Relaxed surfaces of ThSiSe (P21/m)

Miller indices refer to the conventional cell with roughly a = 4.1 Å, b = 4.0 Å, c = 8.8 Å, beta = 88.5°. A slab's termination, or an adsorbate's site, needn't be the most stable one. Unless it was free, the lattice is the bulk crystal's, which may come from another functional.

A (001) slab (4 Se, 4 Si and 4 Th atoms), relaxed in r2SCAN:
12
Lattice="3.985 0 0 0 4.0919 0 0 0 31.0322" pbc="T T F"
Se 0.996 0.934 7.74
Th 2.989 2.974 8.778
Si 2.989 0.795 11.077
Si 0.996 3.318 11.123
Th 0.996 1.145 13.44
Se 2.989 3.181 14.396
Se 0.996 1.133 16.636
Th 2.989 3.169 17.592
Si 2.989 0.996 19.91
Si 0.996 3.519 19.955
Th 0.996 1.341 22.255
Se 2.989 3.381 23.293

A (011) slab (8 Se, 8 Si and 8 Th atoms), relaxed in r2SCAN with the first 10 atoms held:
24
Lattice="4.0919 0 0 0.2223 9.6847 0 0 0 29.2543" pbc="T T F"
Si 3.537 9.296 11.913
Th 3.168 6.322 12.756
Th 1.147 1.723 12.866
Si 1 8.434 13.71
Se 1.133 4.634 14.18
Se 3.181 1.771 15.074
Si 3.537 7.656 15.545
Th 3.168 4.682 16.388
Th 1.147 0.083 16.498
Si 1 6.794 17.342
Se 3.105 5.19 7.759
Si 2.991 1.112 8.62
Th 1.033 3.547 9.133
Th 3.146 7.931 9.172
Si 0.824 0.453 9.951
Se 1.115 6.286 10.565
Se 3.139 3.434 11.388
Se 1.175 2.971 17.866
Se 3.199 0.119 18.689
Si 3.49 5.952 19.303
Th 3.282 2.858 20.121
Th 1.391 8.159 20.082
Si 1.323 5.293 20.635
Se 1.209 1.216 21.495

A (10-1) slab (8 Se, 8 Si and 8 Th atoms), relaxed in r2SCAN:
24
Lattice="3.985 0 0 0 9.8248 0 0 0 29.4732" pbc="T T F"
Se 0.996 4.567 7.84
Si 0.996 0.335 8.494
Th 2.989 2.83 9.146
Th 0.996 7.277 9.333
Si 2.989 9.565 9.773
Se 2.989 5.515 10.698
Se 0.996 2.586 11.429
Si 0.996 8.337 12.236
Th 2.989 0.819 12.841
Th 0.996 5.404 12.945
Si 2.989 7.71 13.619
Se 2.989 3.645 14.342
Se 0.996 0.789 15.131
Si 0.996 6.549 15.854
Th 2.989 8.855 16.529
Th 0.996 3.615 16.633
Si 2.989 5.922 17.237
Se 2.989 1.848 18.044
Se 0.996 8.744 18.775
Si 0.996 4.694 19.7
Th 2.989 6.982 20.14
Th 0.996 1.604 20.328
Si 2.989 4.1 20.979
Se 2.989 9.692 21.633

A (20-3) slab (14 Se, 14 Si and 14 Th atoms), relaxed in r2SCAN:
42
Lattice="3.985 0 0 0 21.7592 0 0 0 26.8917" pbc="T T F"
Si 0.996 8.039 7.908
Se 0.996 12.181 7.884
Th 0.996 5.145 8.528
Se 2.989 3.011 8.966
Si 2.989 7.276 9.008
Th 2.989 10.292 8.974
Si 0.996 17.38 9.406
Se 0.996 21.496 9.359
Th 0.996 14.425 9.834
Th 2.989 19.715 10.442
Si 2.989 16.596 10.547
Se 2.989 12.517 10.972
Th 0.996 2.235 11.176
Se 0.996 9.528 11.203
Si 0.996 5.261 11.432
Th 2.989 7.476 12.22
Se 2.989 0.35 12.421
Si 2.989 4.342 12.6
Se 0.996 19.161 12.675
Si 0.996 14.987 12.836
Th 0.996 11.983 13.166
Th 2.989 17.182 13.726
Si 2.989 14.179 14.056
Se 2.989 10.004 14.217
Si 0.996 3.065 14.292
Se 0.996 7.056 14.47
Th 0.996 21.69 14.671
Si 2.989 2.145 15.459
Th 2.989 5.171 15.716
Se 2.989 19.638 15.689
Se 0.996 16.648 15.919
Si 0.996 12.57 16.345
Th 0.996 9.451 16.45
Th 2.989 14.741 17.057
Se 2.989 7.67 17.533
Si 2.989 11.786 17.486
Si 0.996 0.131 17.884
Se 0.996 4.395 17.926
Th 0.996 18.873 17.918
Th 2.989 2.261 18.364
Se 2.989 16.985 19.008
Si 2.989 21.127 18.984

A (023) slab (14 Se, 14 Si and 14 Th atoms), relaxed in r2SCAN with the first 16 atoms held:
42
Lattice="4.0919 0 0 0.4447 21.3207 0 0 0 27.1425" pbc="T T F"
Se 3.404 17.297 11.293
Th 3.168 10.398 11.434
Th 1.369 15.391 12.409
Se 1.133 8.493 12.55
Si 1 12.317 12.733
Si 3.315 1.695 12.759
Se 3.181 5.519 12.943
Th 3.39 19.942 13.084
Th 1.147 3.614 14.059
Se 1.355 18.036 14.2
Si 0.777 0.539 14.383
Si 3.537 11.238 14.409
Se 3.404 15.063 14.593
Th 3.168 8.164 14.734
Th 1.369 13.157 15.708
Se 1.133 6.258 15.849
Se 3.375 19.849 7.946
Si 3.318 15.799 8.049
Th 3.259 12.948 8.536
Th 1.318 18.02 9.08
Se 1.185 10.938 9.165
Si 1.219 15.004 9.182
Se 3.127 7.76 9.618
Th 2.932 0.845 9.837
Si 2.972 3.746 9.772
Th 1.057 6.045 10.701
Si 0.828 2.869 10.953
Se 1.351 20.342 10.967
Si 3.357 13.36 11.437
Si 1.18 10.195 15.706
Se 3.186 3.213 16.175
Si 3.709 20.687 16.189
Th 3.48 17.51 16.441
Th 1.16 1.39 17.305
Si 1.565 19.809 17.371
Se 1.41 15.795 17.524
Si 3.318 8.551 17.961
Se 3.351 12.617 17.977
Th 3.219 5.535 18.063
Th 1.278 10.607 18.606
Si 1.218 7.756 19.093
Se 1.161 3.707 19.196

A (12-2) slab (14 Se, 14 Si and 14 Th atoms), relaxed in r2SCAN with the first 16 atoms held:
42
Lattice="9.1025 0 0 -1.5447 9.5633 0 0 0 27.2308" pbc="T T F"
Si 2.744 9.109 11.458
Th 6.018 2.009 11.572
Th 3.284 6.176 12.351
Si 5.014 8.639 12.466
Se -0.383 2.541 12.77
Se 6.006 4.954 12.807
Si -0.935 8.42 13.112
Th 2.339 1.319 13.226
Th -0.395 5.487 14.005
Si 1.335 7.949 14.119
Se 5.041 1.852 14.424
Se 2.327 4.265 14.46
Si 4.489 7.73 14.765
Th 7.763 0.63 14.879
Th 5.029 4.797 15.658
Si 6.758 7.26 15.773
Se 1.482 4.599 7.767
Th 3.978 3.367 8.48
Si 2.351 0.726 8.665
Th 1.621 7.505 9.084
Si 4.645 0.472 9.226
Se 6.828 3.836 9.251
Se 4.258 6.27 9.43
Th 0.419 2.74 9.905
Si 7.857 0.025 10.247
Th 6.898 6.788 10.694
Si -0.418 9.346 10.717
Se 0.547 5.63 11.119
Se 3.195 3.272 11.18
Se 1.397 1.176 16.111
Se 7.852 3.534 16.051
Th 4.149 0.018 16.537
Si 0.817 7.023 16.514
Si 3.19 6.781 16.984
Th 1.525 4.066 17.326
Se 6.789 0.536 17.801
Se 4.219 2.97 17.98
Si 6.402 6.334 18.005
Th -1.222 8.864 18.147
Si -0.406 6.08 18.566
Th 7.069 3.439 18.751
Se 0.463 2.207 19.464
